Relaxed point defects in Ru2Ge3 (Pbcn)

Each is one defect in a periodic cell, named by the atoms that it adds and removes. Nearby atoms may have rearranged, and its site needn't be the most stable one. Unless it was free, the lattice is the bulk crystal's, which may come from another functional.

One interstitial Fe atom (FeGe48Ru32, net moment 2 μB), relaxed in r2SCAN with the lattice free:
81
Lattice="0.0182 9.2944 5.7653 -0.0185 -9.2794 5.7409 11.4878 0.0151 -5.7535" pbc="T T T"
Ge 10.652 -1.23 -3.39
Ge 7.807 -0.004 -3.236
Ge 10.167 1.884 -2.334
Ru 5.733 -0.219 -1.513
Ru 8.603 -1.477 -1.435
Ru 11.42 -0.089 -1.392
Ru 8.689 3.552 -1.411
Ge 10.629 -2.456 -0.51
Ge 10.662 6.846 -0.468
Ge 7.013 1.978 -0.355
Ge 7.771 -3.785 -0.325
Ge 3.732 0.735 -0.189
Ge 7.779 5.457 -0.21
Ge 9.436 0.177 0.215
Ge 10.165 -5.521 0.541
Ge 6.615 -1.198 0.512
Ge 4.825 3.44 0.476
Ge 1.337 -0.92 0.559
Ge 10.188 3.729 0.586
Ru 8.638 -7.163 1.36
Ru 5.78 -3.539 1.388
Ru 2.871 -2.552 1.439
Ru 8.614 -2.246 1.431
Ru 5.674 1.036 1.425
Ru 2.863 2.375 1.45
Ru 5.796 5.686 1.411
Ru 11.435 -3.57 1.486
Ru 0.045 1.036 1.482
Ru 8.624 2.109 1.484
Ru 11.467 5.702 1.505
Ru 8.647 7.046 1.457
Ge 7.364 -5.154 2.229
Ge 4.419 -0.942 2.33
Ge 7.105 3.775 2.34
Ge 10.613 -1.202 2.356
Ge 0.871 3.408 2.393
Ge 3.761 -4.476 2.664
Ge 7.761 0.174 2.679
Ge 3.731 4.798 2.679
Ge 2.007 0.772 3.106
Ge 9.496 5.44 3.118
Fe 6.898 -7.174 3.166
Ge 9.518 -3.76 3.168
Ge 4.642 -7.258 3.322
Ge 1.346 -2.824 3.432
Ge 6.57 -2.429 3.409
Ge 4.878 2.189 3.389
Ge 6.582 6.817 3.391
Ge 10.198 1.897 3.451
Ge 1.345 6.48 3.452
Ru 2.84 -6.06 4.325
Ru 5.716 -4.671 4.277
Ru 8.624 -1.445 4.31
Ru 2.85 -1.166 4.314
Ru 5.773 -0.1 4.256
Ru 2.872 3.189 4.337
Ru 8.63 3.496 4.322
Ru 5.705 4.526 4.289
Ru 2.864 8.118 4.326
Ru 0.039 -4.762 4.356
Ru 11.444 -0.095 4.359
Ru 0.072 4.536 4.387
Ge 0.871 -7.132 5.242
Ge 4.388 -2.803 5.196
Ge 7.019 1.916 5.196
Ge 0.854 2.168 5.246
Ge 4.467 6.555 5.201
Ge 3.699 0.808 5.479
Ge 9.484 0.2 5.928
Ge 1.994 -4.491 5.999
Ge 2.054 4.797 6.003
Ge 6.587 -1.263 6.219
Ge 1.312 -0.922 6.297
Ge 4.913 3.423 6.316
Ru 5.672 0.951 7.072
Ru 2.849 -2.553 7.19
Ru 0.036 1.047 7.238
Ru 2.877 2.377 7.205
Ge 4.41 -0.963 8.046
Ge 0.891 3.416 8.138
Ge 1.989 0.726 8.811
